Orthorhombic Sr2Bi2O7 from first principles

The starting structure is a guess, made by putting other elements into another crystal's structure, and relaxing or resizing it with learned potentials.

The geometry is from r2SCAN (VASP, 520 eV cutoff) under symmetry constraints. Single-point runs followed with the hybrid HSE06 (VASP). Values from PBEsol (VASP) and the machine-learned potential SevenNet-0 follow a separate relaxation.

Computing times, on virtual CPUs of a shared AMD EPYC server
Method | k-points | One run
r2SCAN (VASP) | 5×5×5 | not given
r2SCAN (GPAW) | 5×5×5 | 66 min on 8 CPUs
PBEsol (VASP) | 5×5×5 | not given
MS0 (VASP) | 5×5×5 | not given
HSE06 (VASP) | 3×3×3 | not given
SevenNet-0 | n/a | under 1 s on 1 CPU
One run is the wall time to compute the 22-atom cell from scratch, at fixed geometry with those k-points, plus any analysis of its bands, orbitals and charges, which differs between methods.

Spin-orbit coupling is left out of the properties listed below, though the crystal holds Bi.

Property | r2SCAN | HSE06 | PBEsol | SevenNet-0
Band gap (eV) | 0.73 | 1.62 | 0.31 | n/a
Formation energy (eV/atom) | −1.906 | n/a | −1.807 | −1.746
Volume per atom (Å³) | 15.24 | n/a | 15.14 | 15.79
Bulk modulus (GPa) | n/a | n/a | n/a | 97
Harmonic-mean electron mass (m_e) | 0.291 | n/a | 0.250 | n/a

In r2SCAN the gap is indirect; the valence edge is mainly O p; the conduction edge is mainly O p and Bi s. In GPAW, r2SCAN gives a band gap of 0.83 eV.

At 0 K, SevenNet-0 finds no imaginary vibration at the zone centre.

Orthorhombic, Imma (No. 74), with a = 7.830 Å, b = 10.831 Å, c = 7.910 Å
O 4e (0, 1/4, 0.147), 8h (0, 0.0951, 0.725), 16j (0.288, 0.1185, 0.060)
Sr 4a (0, 0, 0), 4d (1/4, 1/4, 3/4)
Bi 4b (0, 0, 1/2), 4c (1/4, 1/4, 1/4)

Sr has 8 O at 2.40 to 2.95 Å; Bi has 6 O at 2.06 to 2.15 Å.